Relaxed structures: Fm-3m CaS(100) on P63/mmc WS2(0001)

5 cells of CaS(100) on 9 of WS2(0001), with [001] along [1-100]; the film is strained by +0.3% and −3.5% in the plane and +0.8% along its normal. The learned potential PET-MAD placed the film on the substrate, for up to three pairs of terminations. DFT then relaxed up to 6 Å on each side of the interface, with the rest of the substrate held and the rest of the film rigid, and the same atoms of each slab alone.

The interface (35 Ca, 107 S and 36 W atoms), relaxed in r2SCAN+rVV10:
178
Lattice="0 5.4861 0 -14.2533 -2.7431 0 0 0 56" pbc="T T F"
S -12.668 -1.83 7.016
S -11.085 0.913 7.016
S -7.917 0.913 7.016
S -4.75 0.913 7.016
S -1.583 0.913 7.016
S -9.501 3.656 7.016
S -6.334 3.656 7.016
S -3.166 3.656 7.016
S 0.001 3.656 7.016
W -11.086 -0.916 8.577
W -7.919 -0.916 8.577
W -12.67 1.827 8.577
W -9.503 1.827 8.577
W -6.335 1.827 8.577
W -3.168 1.827 8.577
W -0.001 1.827 8.577
W -4.752 4.57 8.577
W -1.584 4.57 8.577
S -12.669 -1.829 10.139
S -9.502 -1.829 10.139
S -11.086 0.914 10.139
S -7.918 0.914 10.139
S -4.751 0.914 10.139
S -1.584 0.914 10.139
S -6.335 3.657 10.139
S -3.167 3.657 10.139
S 0 3.657 10.139
S -11.086 -0.914 13.192
S -7.919 -0.914 13.192
S -4.751 -0.914 13.192
S -12.67 1.829 13.192
S -9.502 1.829 13.192
S -6.335 1.829 13.192
S -3.167 1.829 13.192
S 0 1.829 13.192
S -1.584 4.572 13.192
W -12.67 -1.829 14.754
W -9.502 -1.829 14.754
W -11.086 0.914 14.754
W -7.919 0.914 14.754
W -4.751 0.914 14.754
W -1.584 0.914 14.754
W -6.335 3.657 14.754
W -3.167 3.657 14.754
W 0 3.657 14.754
S -11.086 -0.914 16.316
S -7.919 -0.914 16.316
S -4.751 -0.914 16.316
S -12.67 1.829 16.316
S -9.502 1.829 16.316
S -6.335 1.829 16.316
S -3.167 1.829 16.316
S 0 1.829 16.316
S -1.584 4.572 16.316
S -12.67 -1.829 19.402
S -9.502 -1.829 19.402
S -11.086 0.914 19.402
S -7.919 0.914 19.402
S -4.751 0.914 19.402
S -1.584 0.914 19.402
S -6.335 3.657 19.402
S -3.167 3.657 19.402
S 0 3.657 19.402
W -11.086 -0.914 20.964
W -7.919 -0.914 20.964
W -4.751 -0.914 20.964
W -12.67 1.829 20.964
W -9.502 1.829 20.964
W -6.335 1.829 20.964
W -3.167 1.829 20.964
W 0 1.829 20.964
W -1.584 4.572 20.964
S -12.67 -1.829 22.525
S -9.502 -1.829 22.525
S -11.086 0.914 22.525
S -7.919 0.914 22.525
S -4.751 0.914 22.525
S -1.584 0.914 22.525
S -6.335 3.657 22.525
S -3.167 3.657 22.525
S 0 3.657 22.525
S -14.251 -0.914 25.589
S -11.086 -0.907 25.587
S -7.914 -0.913 25.588
S -4.752 -0.91 25.587
S -12.671 1.83 25.588
S -9.499 1.836 25.587
S -6.335 1.829 25.589
S -3.166 1.837 25.587
S -1.579 4.576 25.587
W -9.5 -1.819 27.148
W -11.085 0.924 27.148
W -4.749 0.919 27.15
W -1.583 0.919 27.15
W -3.166 3.669 27.147
W -12.667 -1.828 27.152
W -7.919 0.914 27.152
W -6.332 3.655 27.154
W 0 3.655 27.154
S -14.25 -0.924 28.717
S -11.086 -0.9 28.712
S -7.912 -0.918 28.717
S -4.753 -0.908 28.716
S -12.673 1.826 28.717
S -9.5 1.843 28.712
S -6.336 1.819 28.717
S -3.166 1.846 28.71
S -1.579 4.578 28.716
Ca -11.702 0.449 31.93
S -8.851 0.449 31.898
S -3.149 0.439 31.893
Ca -6 0.461 31.933
Ca -0.297 0.461 31.933
S -11.7 3.191 31.898
Ca -8.849 3.193 31.93
S -5.999 3.207 31.903
Ca -3.149 3.186 31.929
S -0.299 3.208 31.903
Ca -3.149 0.448 34.732
S -11.701 0.45 34.743
Ca -8.851 0.451 34.733
S -6 0.454 34.745
S -0.298 0.455 34.745
Ca -11.701 3.194 34.733
S -8.85 3.194 34.744
Ca -6 3.197 34.734
S -3.149 3.191 34.743
Ca -0.298 3.198 34.734
Ca -11.701 0.452 37.591
S -8.851 0.452 37.591
Ca -6 0.452 37.591
S -3.149 0.452 37.591
Ca -0.299 0.452 37.591
S -11.701 3.195 37.591
Ca -8.851 3.195 37.591
S -6 3.195 37.591
Ca -3.149 3.195 37.591
S -0.299 3.195 37.591
S -11.701 0.452 40.455
Ca -8.851 0.452 40.455
S -6 0.452 40.455
Ca -3.149 0.452 40.455
S -0.299 0.452 40.455
Ca -11.701 3.195 40.455
S -8.851 3.195 40.455
Ca -6 3.195 40.455
S -3.149 3.195 40.455
Ca -0.299 3.195 40.455
Ca -11.701 0.452 43.32
S -8.851 0.452 43.32
Ca -6 0.452 43.32
S -3.149 0.452 43.32
Ca -0.299 0.452 43.32
S -11.701 3.195 43.32
Ca -8.851 3.195 43.32
S -6 3.195 43.32
Ca -3.149 3.195 43.32
S -0.299 3.195 43.32
S -11.699 0.452 46.156
Ca -8.847 0.451 46.191
S -5.998 0.452 46.156
Ca -3.145 0.451 46.191
S -0.297 0.452 46.156
Ca -11.697 3.194 46.191
S -8.848 3.195 46.156
Ca -5.996 3.194 46.191
S -3.147 3.195 46.156
Ca -0.294 3.194 46.191
Ca -11.696 0.45 48.966
S -8.846 0.452 49.05
Ca -5.995 0.45 48.966
S -3.145 0.452 49.05
Ca -0.294 0.451 48.966
S -11.697 3.195 49.05
Ca -8.846 3.193 48.966
S -5.995 3.195 49.05
Ca -3.144 3.194 48.966
S -0.294 3.195 49.05

The strained slab of Fm-3m CaS(100) alone (35 Ca and 35 S atoms), relaxed in r2SCAN+rVV10:
70
Lattice="0 5.4861 0 -14.2533 -2.7431 0 0 0 30.24" pbc="T T F"
S -8.85 0.451 6.524
S -3.149 0.451 6.524
S -11.701 3.194 6.523
S -6 3.194 6.524
S -0.298 3.194 6.524
Ca -11.701 0.451 6.619
Ca -6 0.451 6.619
Ca -0.298 0.451 6.619
Ca -8.85 3.194 6.619
Ca -3.149 3.194 6.619
S -11.702 0.451 9.413
Ca -8.852 0.451 9.391
S -6.001 0.451 9.413
Ca -3.15 0.451 9.391
S -0.3 0.451 9.413
Ca -11.702 3.194 9.391
S -8.852 3.194 9.413
Ca -6.001 3.194 9.391
S -3.15 3.194 9.413
Ca -0.3 3.194 9.391
Ca -11.704 0.451 12.256
S -8.854 0.451 12.256
Ca -6.003 0.451 12.256
S -3.152 0.451 12.256
Ca -0.301 0.451 12.256
S -11.704 3.194 12.256
Ca -8.854 3.194 12.256
S -6.003 3.194 12.256
Ca -3.152 3.194 12.256
S -0.301 3.194 12.256
S -11.704 0.451 15.121
Ca -8.854 0.451 15.121
S -6.003 0.451 15.121
Ca -3.152 0.451 15.121
S -0.301 0.451 15.121
Ca -11.704 3.194 15.121
S -8.854 3.194 15.121
Ca -6.003 3.194 15.121
S -3.152 3.194 15.121
Ca -0.301 3.194 15.121
Ca -11.704 0.451 17.986
S -8.854 0.451 17.986
Ca -6.003 0.451 17.986
S -3.152 0.451 17.986
Ca -0.301 0.451 17.986
S -11.704 3.194 17.986
Ca -8.854 3.194 17.986
S -6.003 3.194 17.986
Ca -3.152 3.194 17.986
S -0.301 3.194 17.986
S -11.702 0.451 20.822
S -6.001 0.451 20.822
S -0.299 0.451 20.822
S -8.851 3.194 20.822
S -3.15 3.194 20.822
Ca -8.849 0.45 20.857
Ca -3.148 0.449 20.857
Ca -11.7 3.193 20.857
Ca -5.999 3.193 20.857
Ca -0.297 3.193 20.857
Ca -11.699 0.449 23.632
Ca -5.998 0.449 23.632
Ca -0.297 0.449 23.632
Ca -8.849 3.192 23.632
Ca -3.147 3.192 23.632
S -8.849 0.451 23.715
S -3.147 0.451 23.715
S -11.7 3.194 23.715
S -5.998 3.194 23.715
S -0.297 3.194 23.715
